Relaxed surfaces of Hf3SnN (Cmcm)

Miller indices refer to the conventional cell with roughly a = 3.4 Å, b = 11.7 Å, c = 9.1 Å. A slab's termination, or an adsorbate's site, needn't be the most stable one. Unless it was free, the lattice is the bulk crystal's, which may come from another functional.

A (130) slab (30 Hf, 10 N and 10 Sn atoms), relaxed in r2SCAN:
50
Lattice="7.7574 0 0 0 8.8585 0 0 0 26.4192" pbc="T T F"
Sn 2.4 6.644 7.189
Hf 7.721 4.933 7.949
Hf 5.159 6.644 7.934
Hf 7.721 8.355 7.949
Sn 1.14 2.215 7.969
N 5.615 4.441 8.144
N 5.615 8.847 8.144
Hf 3.465 0.421 8.436
Hf 3.465 4.008 8.436
Hf 6.009 2.215 8.59
Sn 0.094 6.644 10.177
Hf 2.989 6.644 10.236
Hf 5.56 4.813 10.418
Hf 5.56 8.475 10.418
N 3.35 0.022 10.62
N 3.35 4.407 10.62
Hf 1.163 0.48 10.794
Hf 1.163 3.949 10.794
Hf 3.765 2.215 10.929
Sn 6.677 2.215 11.335
Sn 5.612 6.644 12.673
Hf 3.277 4.81 12.827
Hf 3.277 8.478 12.827
Hf 0.788 6.644 12.962
N 1.141 0 13.21
N 1.141 4.429 13.21
Hf 1.494 2.215 13.457
Hf 6.762 0.38 13.592
Hf 6.762 4.049 13.592
Sn 4.427 2.215 13.747
Sn 3.362 6.644 15.084
Hf 6.274 6.644 15.49
Hf 1.119 4.91 15.625
Hf 1.119 8.378 15.625
N 6.689 4.451 15.799
N 6.689 8.837 15.799
Hf 4.479 0.384 16.002
Hf 4.479 4.046 16.002
Sn 2.188 2.215 16.243
Hf 7.05 2.215 16.183
Hf 4.03 6.644 17.829
Hf 6.574 4.85 17.983
Hf 6.574 8.437 17.983
N 4.424 0.012 18.275
N 4.424 4.417 18.275
Sn 1.142 6.644 18.45
Hf 2.318 0.504 18.47
Hf 4.88 2.215 18.485
Hf 2.318 3.926 18.47
Sn 7.639 2.215 19.23

A (011) slab (18 Hf, 6 N and 6 Sn atoms), relaxed in r2SCAN:
30
Lattice="3.3773 0 0 0 14.7149 0 0 0 25.0407" pbc="T T F"
Hf 0 13.5 7.438
Hf 1.689 11.123 7.765
Sn 1.689 0.957 8.592
Hf 0 3.354 8.871
Sn 1.689 8.431 8.858
N 0 11.981 8.953
N 1.689 4.737 9.165
Hf 0 6.129 9.7
Hf 1.689 13.038 10.02
Hf 0 10.368 10.484
Hf 0 1.175 11.179
Hf 1.689 3.839 11.313
Hf 1.689 8.023 11.913
Sn 0 13.024 12.382
N 1.689 2.025 12.52
N 0 9.382 12.52
Sn 0 5.74 12.659
Hf 1.689 10.74 13.128
Hf 1.689 0.21 13.727
Hf 0 2.874 13.862
Hf 0 8.396 14.557
Hf 1.689 5.726 15.02
Hf 0 12.635 15.341
N 1.689 14.027 15.876
N 0 6.783 16.087
Hf 0 0.696 16.17
Sn 1.689 10.333 16.183
Sn 1.689 3.093 16.449
Hf 1.689 7.641 17.275
Hf 0 5.264 17.603

A (112) slab (48 Hf, 16 N and 16 Sn atoms), relaxed in r2SCAN:
80
Lattice="11.1399 0 0 -2.0478 12.0527 0 0 0 25.4725" pbc="T T F"
Sn 0.738 9.061 7.787
Sn 1.842 3.294 7.858
N 4.544 6.249 7.942
N 11.062 0.04 7.971
Hf 3.187 7.685 8.328
Hf 4.15 1.605 8.382
Hf 6.328 6.817 8.717
Hf 10.479 1.757 8.811
Hf 9.36 7.779 8.782
Hf -0.282 11.788 8.816
Hf 7.238 0.618 8.86
Hf 0.679 5.886 8.945
Hf 8.817 4.917 9.023
Sn 5.298 9.595 8.983
Hf 7.846 10.84 9.002
Sn 6.409 3.369 9.152
Hf 3.808 4.919 9.294
Hf 2.653 10.933 9.342
N 3.479 0.581 10.145
N 9.143 0.566 10.116
N 2.534 6.632 10.086
N 8.087 6.631 10.181
Hf 2.149 2.227 10.807
Sn -0.256 3.878 10.807
Hf 1.196 8.337 10.838
Sn -1.271 9.835 10.758
Hf 5.323 1.349 11.283
Hf 8.351 2.357 11.295
Hf 4.298 7.453 11.336
Hf 7.312 8.386 11.313
Hf 6.735 5.44 11.507
Hf 10.826 0.384 11.632
Hf 9.839 6.514 11.583
Hf 5.737 11.44 11.553
Hf 1.804 5.648 11.95
Hf 0.745 11.596 11.949
Sn 3.258 10.059 12.042
Sn 4.266 3.975 12.068
N 1.457 1.17 12.725
N 7.05 1.197 12.736
N 0.468 7.25 12.748
N 6.014 7.223 12.736
Sn 8.799 4.445 13.404
Sn 7.759 10.413 13.431
Hf 0.121 2.772 13.523
Hf -0.868 8.877 13.524
Hf 2.239 8.036 13.841
Hf 3.226 1.906 13.889
Hf 5.28 9.033 13.919
Hf 6.33 2.98 13.965
Hf 8.767 0.967 14.137
Hf 5.753 0.034 14.159
Hf 4.714 6.063 14.177
Hf 7.742 7.071 14.189
Hf 0.729 0.083 14.634
Sn 2.181 4.542 14.666
Hf -0.224 6.193 14.665
Sn 1.148 10.638 14.715
N 4.978 1.789 15.291
N 9.586 7.839 15.328
N 10.531 1.788 15.387
N 3.922 7.854 15.356
Hf 8.364 9.54 16.13
Hf 9.256 3.502 16.178
Sn 6.656 5.051 16.321
Hf 4.248 3.503 16.449
Hf 1.245 2.534 16.528
Hf 3.171 9.632 16.47
Sn 5.719 10.878 16.489
Hf 5.827 7.802 16.613
Hf 3.705 0.641 16.691
Hf 2.586 6.664 16.662
Hf 0.159 8.684 16.657
Hf 6.737 1.603 16.756
Hf 9.878 0.735 17.144
Hf 8.914 6.815 17.09
N 8.521 2.171 17.531
N 2.003 8.38 17.502
Sn 0.083 5.126 17.614
Sn -0.861 11.411 17.685

A (001) slab (12 Hf, 4 N and 4 Sn atoms), relaxed in r2SCAN with the first 10 atoms held:
20
Lattice="3.3773 0 0 1.6886 5.8748 0 0 0 30.8889" pbc="T T F"
Hf 3.377 4.43 11.929
N 0 0 12.316
Hf 1.689 1.445 12.702
Sn 3.377 3.007 14.53
Hf 1.689 5.402 14.53
Hf 1.689 1.445 16.359
N 0 0 16.745
Hf 3.377 4.43 17.132
Hf 3.377 0.473 18.96
Sn 1.689 2.868 18.96
Hf 1.689 1.439 7.582
N 1.689 5.856 7.738
Hf 3.377 4.405 8.173
Hf 3.377 0.441 10.071
Sn 1.689 2.893 10.094
Hf 3.377 4.432 20.788
N 3.377 0.013 21.149
Hf 1.689 1.491 21.608
Hf 1.689 5.363 23.214
Sn 3.377 2.948 23.608

A (023) slab (48 Hf, 16 N and 16 Sn atoms), relaxed in r2SCAN:
80
Lattice="6.7546 0 0 1.6886 19.7255 0 0 0 25.5533" pbc="T T F"
N 1.69 17.992 7.892
Sn 3.432 14.202 7.984
Sn 6.7 14.202 7.981
Hf 1.691 4.378 8.367
Hf 5.063 4.384 8.374
Hf 3.342 18.908 8.549
Hf 6.79 18.907 8.543
Hf 1.691 9.164 8.941
Hf 5.065 9.15 8.942
N 3.377 10.568 8.971
N 6.756 10.567 8.97
Hf 3.377 2.047 9.13
Hf 6.754 2.037 9.138
Sn 3.372 6.739 9.099
Sn 6.76 6.74 9.108
Hf 1.688 16.304 9.129
Hf 5.067 12.035 9.221
Hf 1.688 12.067 9.206
Hf 5.067 16.347 9.247
N 1.679 3.194 10.135
N 5.074 3.191 10.135
Sn 5.07 19.422 10.897
Sn 1.685 19.455 10.942
Hf 3.377 4.414 10.978
Hf 6.754 4.421 10.985
Hf 3.374 14.295 11.072
Hf 6.759 14.295 11.068
Hf 3.377 10.078 11.258
Hf 6.755 10.074 11.255
N 1.69 15.762 11.366
N 5.066 15.784 11.387
Hf 1.688 7.432 11.617
Hf 5.065 7.432 11.614
Hf 3.358 17.182 11.707
Hf 6.774 17.177 11.721
Hf 1.698 1.919 11.951
Hf 5.055 1.918 11.964
Sn 1.686 12.191 12.227
Sn 5.07 12.195 12.23
N 3.377 8.509 12.777
N 6.755 8.509 12.777
Sn 1.692 4.827 13.326
Sn 5.062 4.824 13.323
Hf 1.679 15.099 13.602
Hf 5.077 15.1 13.59
Hf 1.708 19.562 13.846
Hf 5.047 19.566 13.832
Hf 1.689 9.587 13.936
Hf 5.067 9.587 13.939
N 5.066 1.234 14.166
N 1.687 1.256 14.187
Hf 3.377 6.944 14.298
Hf 6.754 6.94 14.295
Hf 3.373 2.723 14.485
Hf 6.758 2.723 14.481
Hf 3.377 12.597 14.568
Hf 6.755 12.604 14.575
Sn 3.381 17.288 14.611
Sn 6.751 17.322 14.657
N 1.698 13.824 15.418
N 5.057 13.827 15.418
Hf 5.065 0.671 16.307
Hf 1.689 4.951 16.347
Hf 5.065 4.983 16.332
Hf 1.689 0.714 16.424
Sn 3.372 10.278 16.445
Hf 3.378 14.981 16.415
Hf 6.755 14.971 16.423
Sn 6.76 10.279 16.454
N 3.376 6.451 16.583
N 6.755 6.45 16.582
Hf 1.686 7.854 16.612
Hf 5.067 7.868 16.611
Hf 1.724 17.835 17.005
Hf 5.031 17.836 17.011
Hf 1.687 12.64 17.187
Hf 5.069 12.634 17.179
Sn 3.432 2.816 17.572
Sn 6.7 2.816 17.569
N 3.376 18.751 17.662

A (043) slab (60 Hf, 20 N and 20 Sn atoms), relaxed in r2SCAN:
100
Lattice="6.7546 0 0 1.6886 24.9903 0 0 0 25.4125" pbc="T T F"
Sn 1.725 0.292 7.744
Sn 5.032 0.291 7.751
N 1.688 21.624 7.793
Hf 1.686 10.627 8.219
Hf 5.069 10.627 8.22
Hf 6.756 13.048 8.206
Hf 3.375 13.052 8.217
Hf 3.377 2.682 8.34
Hf 6.755 2.664 8.333
Hf 3.294 22.543 8.584
Hf 6.833 22.539 8.586
N 1.685 4.036 8.795
N 5.071 4.036 8.794
Hf 1.691 19.838 8.803
Hf 5.063 19.895 8.878
Sn 1.686 7.787 8.957
Sn 5.068 7.787 8.956
Hf 3.378 5.366 9.481
Hf 6.755 5.358 9.475
N 3.378 11.316 9.494
N 6.754 11.318 9.496
Sn 1.685 15.077 9.568
Sn 5.07 15.078 9.565
Hf 3.383 17.494 9.996
Hf 6.749 17.494 9.999
Hf 3.375 0.393 10.446
Hf 6.756 0.361 10.423
Hf 1.689 12.237 10.685
Hf 5.066 12.24 10.684
N 1.686 18.752 10.725
N 5.069 18.778 10.721
Hf 1.685 2.958 10.833
Hf 5.07 2.958 10.832
Hf 3.377 9.524 10.811
Hf 6.755 9.525 10.814
Sn 5.064 22.418 10.972
Sn 1.689 22.435 11.062
Hf 3.365 20.054 11.496
Hf 6.767 20.06 11.483
N 1.682 0.995 11.844
N 5.072 0.998 11.84
Hf 1.69 7.017 11.932
Hf 5.065 7.017 11.932
Hf 3.377 14.916 12.151
Hf 6.755 14.923 12.16
Sn 3.377 4.662 12.388
Sn 6.754 4.664 12.388
Hf 1.701 17.557 12.598
Hf 5.054 17.565 12.59
N 3.377 8.286 12.706
N 6.755 8.286 12.706
Hf 3.389 23.999 12.822
Hf 6.742 24.006 12.815
Sn 3.377 11.911 13.025
Sn 6.755 11.909 13.024
Hf 3.377 1.657 13.262
Hf 6.754 1.65 13.252
Hf 1.69 9.556 13.481
Hf 5.065 9.556 13.481
N 1.683 15.575 13.572
N 5.072 15.578 13.569
Hf 1.677 21.503 13.929
Hf 5.078 21.509 13.917
Sn 3.379 19.145 14.44
Sn 6.754 19.128 14.351
Hf 3.377 7.049 14.601
Hf 6.754 7.048 14.598
Hf 1.685 13.615 14.58
Hf 5.07 13.615 14.58
Hf 1.689 4.333 14.728
Hf 5.066 4.336 14.728
N 3.375 22.785 14.692
N 6.757 22.811 14.687
Hf 3.379 16.18 14.967
Hf 6.754 16.212 14.989
Hf 1.694 24.069 15.413
Hf 5.06 24.07 15.417
Sn 1.685 1.495 15.847
Sn 5.07 1.496 15.844
N 3.377 5.257 15.918
N 6.755 5.255 15.916
Hf 3.377 11.207 15.931
Hf 6.754 11.215 15.937
Sn 1.686 8.786 16.456
Sn 5.068 8.786 16.455
Hf 3.38 21.669 16.535
N 1.684 12.537 16.618
N 5.07 12.537 16.617
Hf 6.752 21.725 16.609
Hf 1.61 19.025 16.826
Hf 5.149 19.02 16.829
Hf 3.377 13.891 17.073
Hf 6.754 13.909 17.08
Hf 3.379 3.521 17.196
Hf 6.753 3.525 17.206
Hf 1.686 5.946 17.192
Hf 5.068 5.946 17.194
N 6.755 19.94 17.619
Sn 1.722 16.282 17.661
Sn 5.03 16.281 17.668

A (010) slab (18 Hf, 6 N and 6 Sn atoms), relaxed in r2SCAN:
30
Lattice="3.3773 0 0 0 8.8585 0 0 0 32.7628" pbc="T T F"
Sn 0 6.644 7.531
Hf 1.689 4.766 9.074
Hf 1.689 8.521 9.074
Hf 0 2.215 10.054
N 0 0.029 10.487
N 0 4.401 10.487
Hf 0 6.644 10.881
Hf 1.689 0.37 11.944
Hf 1.689 4.06 11.944
Sn 1.689 6.644 13.332
Sn 0 2.215 13.497
Hf 0 4.839 14.937
Hf 0 8.449 14.937
Hf 1.689 2.215 15.895
N 1.689 0 16.381
N 1.689 4.429 16.381
Hf 1.689 6.644 16.868
Hf 0 0.409 17.826
Hf 0 4.02 17.826
Sn 0 6.644 19.266
Sn 1.689 2.215 19.43
Hf 1.689 4.799 20.819
Hf 1.689 8.489 20.819
Hf 0 2.215 21.882
N 0 4.458 22.276
N 0 8.83 22.276
Hf 0 6.644 22.709
Hf 1.689 0.337 23.689
Hf 1.689 4.092 23.689
Sn 0 2.215 25.232

A (021) slab (18 Hf, 6 N and 6 Sn atoms), relaxed in r2SCAN with the first 14 atoms held:
30
Lattice="3.3773 0 0 1.6886 10.6295 0 0 0 29.9392" pbc="T T F"
Hf 1.689 2.326 12.396
Hf 1.689 7.614 12.356
Sn 3.377 10.001 12.647
Hf 3.377 4.91 12.984
N 3.377 2.803 13.814
Hf 3.377 0.696 14.643
Sn 1.689 6.234 14.98
Hf 1.689 3.279 15.231
Hf 3.377 8.62 15.271
N 1.689 9.741 16.262
Hf 1.689 0.232 17.252
Hf 3.377 5.573 17.292
Sn 3.377 2.619 17.543
Hf 1.689 8.157 17.88
Hf 1.689 9.516 7.608
Hf 1.689 1.259 8.022
N 3.377 10.047 9.014
Hf 3.377 8.023 9.789
Sn 3.377 2.974 9.858
Hf 3.377 0.013 10.344
Hf 1.689 5.34 10.469
N 3.377 6.468 11.377
N 1.689 6.079 18.731
Hf 1.689 3.953 19.499
Sn 3.377 9.406 20.008
Hf 3.377 1.196 20.143
Hf 3.377 6.453 20.161
N 1.689 2.291 21.148
Hf 3.377 3.486 21.93
Sn 1.689 5.806 22.493

A (131) slab (60 Hf, 20 N and 20 Sn atoms), relaxed in r2SCAN:
100
Lattice="9.4805 0 0 -3.6094 15.0891 0 0 0 27.2866" pbc="T T F"
N 0.244 0.324 7.87
Hf -0.173 2.247 8.117
Sn 1.073 4.853 8.13
Hf -1.982 9.664 8.121
Sn -0.758 12.294 8.14
Sn 3.903 12.068 8.418
Hf 2.136 0.012 8.544
Sn 5.733 4.56 8.479
Hf 0.321 7.641 8.644
N 4.173 0.935 8.748
Hf 3.358 6.5 8.682
Hf 1.53 14.027 8.652
N 2.379 8.458 8.759
Hf 3.172 2.923 8.99
Hf 1.406 10.465 8.962
Hf 4.374 9.353 9.143
Hf 6.152 1.817 9.182
Hf 4.885 14.746 9.383
Hf 6.687 7.234 9.574
N 8.302 1.914 9.96
N 6.479 9.453 9.994
Hf 6.299 11.667 10.309
Hf 8.107 4.162 10.369
Hf -0.896 9.589 10.881
Hf 3.881 0.88 11.048
Hf 0.895 2.045 10.975
Hf 2.088 8.447 11.057
Sn -2.175 14.242 11.14
N 2.935 2.934 11.186
Sn -0.341 6.716 11.213
N 1.151 10.502 11.158
Hf 0.187 12.536 11.23
Sn 2.655 14.245 11.225
Hf 1.973 4.972 11.286
Sn 4.436 6.666 11.287
Hf 5.027 3.813 11.443
Hf 3.236 11.395 11.398
Hf 7.354 1.778 12.014
Hf 5.526 9.323 12.011
N 7.097 3.959 12.409
N 5.288 11.509 12.371
Hf 5.025 13.693 12.848
Hf 6.828 6.14 12.877
Hf -0.304 4.089 13.342
Hf -2.106 11.649 13.268
Hf 2.687 2.944 13.44
Hf 0.88 10.511 13.378
Sn 0.259 1.204 13.627
Sn -1.535 8.767 13.59
N -0.074 12.505 13.621
Sn 5.01 1.151 13.659
N 1.734 4.939 13.666
Sn 3.195 8.677 13.697
Hf -1.026 14.501 13.847
Hf 0.78 6.934 13.909
Hf 1.964 13.355 13.945
Hf 3.767 5.795 14.018
Hf 6.115 3.751 14.438
Hf 4.313 11.304 14.41
N 5.853 5.935 14.916
N 4.044 13.485 14.877
Hf 7.396 0.577 15.273
Hf 5.614 8.121 15.275
Hf 6.113 13.631 15.844
Hf 7.905 6.05 15.889
Sn 6.705 10.779 16
Hf -0.312 12.472 16.001
Sn 3.835 3.202 16.147
Sn 8.485 3.199 16.061
Hf 1.473 4.909 16.056
N 0.509 6.943 16.129
Sn 2.001 10.728 16.074
N -1.275 14.511 16.101
Hf 1.388 1.475 16.238
Hf -0.428 8.998 16.229
Hf 4.375 0.31 16.311
Hf 2.556 7.856 16.406
Hf 3.034 13.282 16.917
Hf 4.842 5.777 16.978
N 6.448 0.441 17.327
N 4.662 7.992 17.293
Hf 4.454 10.211 17.712
Hf 6.256 2.699 17.904
Hf 8.599 0.539 18.104
Hf 6.766 8.091 18.143
Hf 0.254 6.979 18.325
Hf -1.512 14.522 18.296
N 1.097 1.421 18.539
N -0.719 8.986 18.528
Hf 0.131 3.418 18.635
Hf 1.339 9.804 18.642
Hf -1.697 10.945 18.604
Hf 3.133 2.343 18.742
Sn 5.408 12.885 18.808
Sn 7.238 5.376 18.869
Sn 2.418 5.151 19.146
Hf 5.442 0.108 19.17
Hf 3.642 7.781 19.166
Sn 0.587 12.591 19.157
N 5.026 2.031 19.416

A (113) slab (60 Hf, 20 N and 20 Sn atoms), relaxed in r2SCAN:
100
Lattice="6.1127 0 0 -0.5148 26.3282 0 0 0 25.9212" pbc="T T F"
N -0.483 26.102 7.98
Hf 1.383 9.387 8.101
Sn 1.149 21.765 8.06
Sn 3.37 2.257 8.244
Hf 2.55 6.454 8.157
Sn 4.653 8.654 8.197
Hf 5.271 19.539 8.162
Hf 4.089 22.436 8.173
Sn 0.035 15.28 8.287
Hf 3.758 11.352 8.72
Hf 0.95 12.41 8.673
Hf 0.498 24.518 8.722
Hf 3.817 25.653 8.689
N 0.957 5.389 8.805
N 3.662 18.49 8.84
Hf 0.585 1.386 9.13
Hf 5.277 4.277 9.161
Hf 3.242 14.469 9.226
Hf 1.885 17.4 9.191
N 4.727 23.936 9.734
N 1.891 10.737 9.763
Hf 0.425 7.073 10.121
Hf 4.721 17.161 10.149
Hf 3.157 20.238 10.105
Hf 1.958 4.069 10.155
N 0.053 2.988 10.706
Sn 3.83 6.279 10.742
Hf -0.025 10.091 10.743
N 2.794 16.124 10.706
Sn 0.459 19.411 10.749
Hf 2.852 9.005 10.789
Sn 5.122 12.894 10.782
Hf 5.618 22.146 10.805
Hf 2.783 23.246 10.766
Sn 1.8 26.071 10.788
Hf 4.299 1.841 11.211
Hf 0.931 14.991 11.288
Hf 2.319 12.155 11.424
Hf 5.136 25.28 11.527
N 0.961 8.388 11.881
N 3.727 21.52 11.897
Hf 5.707 4.579 12.3
Hf 2.35 17.705 12.326
Hf 0.899 1.757 12.381
Hf 3.685 14.899 12.378
Sn 2.886 3.89 12.912
Hf 5.21 7.707 12.939
Sn 5.657 17.02 12.939
Hf 1.865 20.838 12.95
N 5.18 0.58 12.961
Hf 1.867 6.65 12.971
Sn 4.187 10.468 12.982
N 1.866 13.744 12.961
Hf 4.634 19.781 12.982
Sn 0.846 23.597 13.009
Hf 0.047 12.588 13.543
Hf 2.833 25.73 13.54
Hf 1.382 9.782 13.596
Hf 4.138 22.909 13.621
N 0.005 5.968 14.024
N 2.771 19.099 14.04
Hf 4.709 2.208 14.394
Hf 1.413 15.332 14.498
Hf 2.801 12.497 14.633
Hf 5.546 25.646 14.711
Sn 1.932 1.416 15.133
Hf 4.227 5.341 15.116
Sn 4.723 14.593 15.14
Hf 0.88 18.482 15.132
Hf 0.949 4.242 15.156
Sn 3.272 8.077 15.172
N 0.938 11.363 15.216
Hf 3.756 17.396 15.179
Sn -0.098 21.208 15.179
N 3.679 24.499 15.215
Hf 0.575 7.249 15.816
Hf 5.124 10.326 15.772
Hf 3.307 20.414 15.8
Hf 1.774 23.418 15.766
N 5.118 3.552 16.188
N 1.841 16.75 16.158
Hf 1.847 10.088 16.73
Hf 0.49 13.018 16.695
Hf 4.568 23.211 16.76
Hf 3.147 26.101 16.791
N 0.07 8.997 17.081
N 2.775 22.099 17.116
Hf 6.027 1.835 17.232
Hf 3.234 2.97 17.199
Hf 2.782 15.078 17.248
Hf -0.026 16.135 17.201
Sn 3.697 12.208 17.634
Hf 5.756 5.052 17.748
Sn 5.191 18.833 17.724
Sn 0.361 25.231 17.677
Hf 4.574 7.949 17.759
Hf 2.349 18.1 17.82
Hf 1.182 21.034 17.764
N 4.215 1.386 17.941
Sn 2.583 5.723 17.861

A (021) slab (36 Hf, 12 N and 12 Sn atoms), relaxed in r2SCAN:
60
Lattice="3.3773 0 0 0 21.259 0 0 0 29.688" pbc="T T F"
N 0 17.264 7.773
Sn 0 10.294 8.248
Hf 0 15.312 8.324
Hf 1.689 4.864 8.455
Sn 1.689 21.028 8.48
Hf 1.689 18.042 8.62
Hf 0 7.458 8.886
Hf 1.689 12.687 9.04
Hf 0 2.181 9.063
N 1.689 3.285 10.013
N 0 13.824 9.966
Hf 1.689 9.729 10.875
Hf 1.689 15.006 10.922
Hf 0 20.389 10.977
Hf 0 4.345 11.071
Sn 0 17.451 11.139
Sn 1.689 6.735 11.158
Hf 1.689 1.681 11.595
Hf 0 12.288 11.575
N 0 10.154 12.3
N 1.689 20.808 12.387
Hf 0 8.036 13.17
Hf 1.689 18.703 13.247
Sn 0 2.951 13.65
Sn 1.689 13.614 13.567
Hf 1.689 10.615 13.727
Hf 0 0.016 13.81
Hf 0 16.033 13.817
Hf 1.689 5.362 13.869
N 0 6.494 14.844
N 1.689 17.123 14.844
Hf 1.689 7.626 15.819
Hf 0 12.971 15.878
Hf 0 18.214 15.871
Hf 1.689 2.373 15.961
Sn 0 10.037 16.038
Sn 1.689 20.633 16.121
Hf 1.689 15.544 16.441
Hf 0 4.951 16.518
N 1.689 13.439 17.301
N 0 2.834 17.388
Hf 0 0.7 18.113
Hf 1.689 11.307 18.093
Sn 1.689 6.253 18.53
Sn 0 16.796 18.549
Hf 0 8.643 18.617
Hf 0 13.858 18.711
Hf 1.689 3.259 18.813
Hf 1.689 19.241 18.766
N 1.689 9.702 19.675
N 0 20.423 19.722
Hf 1.689 0.301 20.648
Hf 0 10.806 20.625
Hf 0 5.53 20.802
Hf 1.689 16.205 21.068
Hf 1.689 8.124 21.233
Sn 1.689 13.219 21.208
Sn 0 2.694 21.44
Hf 0 18.935 21.364
N 0 16.983 21.915

A (112) slab (24 Hf, 8 N and 8 Sn atoms), relaxed in r2SCAN with the first 16 atoms held:
40
Lattice="6.1127 0 0 1.866 10.9825 0 0 0 25.4725" pbc="T T F"
Hf 4.258 2.537 10.877
Hf 5.658 5.436 11.322
Hf 5.191 8.652 11.334
Hf 1.855 7.557 11.521
Hf 7.5 10.773 11.533
Hf 0.922 2.689 11.978
Sn 2.89 4.868 12.097
N 5.18 1.654 12.736
N 6.113 7.145 12.736
Sn 3.223 9.423 13.375
Hf 3.325 0.619 13.495
Hf 4.725 3.518 13.94
Hf 4.258 6.734 13.952
Hf 7.035 5.638 14.139
Hf 6.567 8.854 14.151
Hf 6.102 0.771 14.596
Sn 3.253 2.355 7.854
N 7.943 10.882 7.907
Hf 5.175 4.373 8.432
Hf 6.155 10.59 8.748
Hf 0.485 1.684 8.816
Sn 3.582 6.799 8.795
Hf 6.546 7.262 8.876
Hf 2.851 9.538 8.978
Hf 1.865 4.494 9.401
N 7.094 9.09 10.084
N 6.115 3.516 10.159
Sn 2.293 0.417 10.736
Sn 1.948 2.912 14.718
N 5.179 5.223 15.322
N 6.078 10.73 15.367
Hf 4.171 9.794 16.202
Sn 2.28 7.398 16.287
Hf 3.806 1.664 16.536
Hf 3.343 4.756 16.475
Hf 6.115 3.771 16.686
Hf 5.548 6.954 16.763
Hf 7.017 9.886 17.114
N 5.359 8.82 17.537
Sn 0.925 1.067 17.619
